Relaxed crystal structures

SiClF3 (Cmc21), relaxed in r2SCAN+D4:
{"group": "Cmc2_1", "cell": {"a": 7.266, "b": 10.147, "c": 4.796}, "sites": [["Si", "4a", 0, 0.1804, 0], ["Cl", "4a", 0, 0.3693, 0.1113], ["F", "4a", 0, 0.1661, 0.6741], ["F", "8b", 0.1746, 0.1083, 0.1158]]}

SiH3F (Cmc21), relaxed in r2SCAN+D4:
{"group": "Cmc2_1", "cell": {"a": 7.685, "b": 4.546, "c": 7.644}, "sites": [["Si", "4a", 0, 0.0507, 0.183], ["F", "4a", 0, 0.2381, 0.0031], ["H", "4a", 0, 0.2695, 0.3254], ["H", "8b", 0.1586, 0.8683, 0.1808]]}

SiH3F (Cmc21), relaxed in r2SCAN:
{"group": "Cmc2_1", "cell": {"a": 7.998, "b": 4.618, "c": 7.793}, "sites": [["Si", "4a", 0, 0.0502, 0.183], ["F", "4a", 0, 0.2274, 0.0041], ["H", "4a", 0, 0.2705, 0.32], ["H", "8b", 0.1526, 0.8708, 0.1836]]}

SiHF3 (Cmc21), relaxed in r2SCAN+D4:
{"group": "Cmc2_1", "cell": {"a": 7.553, "b": 7.971, "c": 4.543}, "sites": [["Si", "4a", 0, 0.2261, 0], ["H", "4a", 0, 0.4008, 0.0916], ["F", "4a", 0, 0.2107, 0.6542], ["F", "8b", 0.1686, 0.1297, 0.1142]]}

SiHF3 (R3m), relaxed in r2SCAN+D4:
{"group": "R3m", "cell": {"a": 7.372, "c": 4.628}, "sites": [["Si", "3a", 0, 0, 0], ["H", "3a", 0, 0, 0.3132], ["F", "9b", 0.1142, 0.8858, 0.8705]]}

SiHF3 (Pnma), relaxed in r2SCAN+D4:
{"group": "Pnma", "cell": {"a": 8.942, "b": 7.184, "c": 4.58}, "sites": [["Si", "4c", 0.7803, 0.25, 0.278], ["H", "4c", 0.8191, 0.25, 0.9712], ["F", "4c", 0.6061, 0.25, 0.332], ["F", "8d", 0.8434, 0.0734, 0.4418]]}

SiHF3 (P21/c), relaxed in r2SCAN+D4:
{"group": "P2_1/n", "cell": {"a": 4.501, "b": 8.042, "c": 7.952, "beta": 98.78}, "sites": [["Si", "4e", 0.84, 0.768, 0.9405], ["F", "4e", 0.1859, 0.7531, 0.9296], ["F", "4e", 0.8028, 0.8913, 0.0897], ["F", "4e", 0.6917, 0.8544, 0.7699], ["H", "4e", 0.7144, 0.6049, 0.9636]]}

SiHF3 (C2/m), relaxed in r2SCAN+D4:
{"group": "C2/m", "cell": {"a": 5.737, "b": 7.058, "c": 7.115, "beta": 87.12}, "sites": [["Si", "4i", 0.6522, 0, 0.2399], ["F", "8j", 0.4891, 0.1788, 0.223], ["F", "4i", 0.7506, 0, 0.4417], ["H", "4i", 0.8305, 0, 0.0881]]}
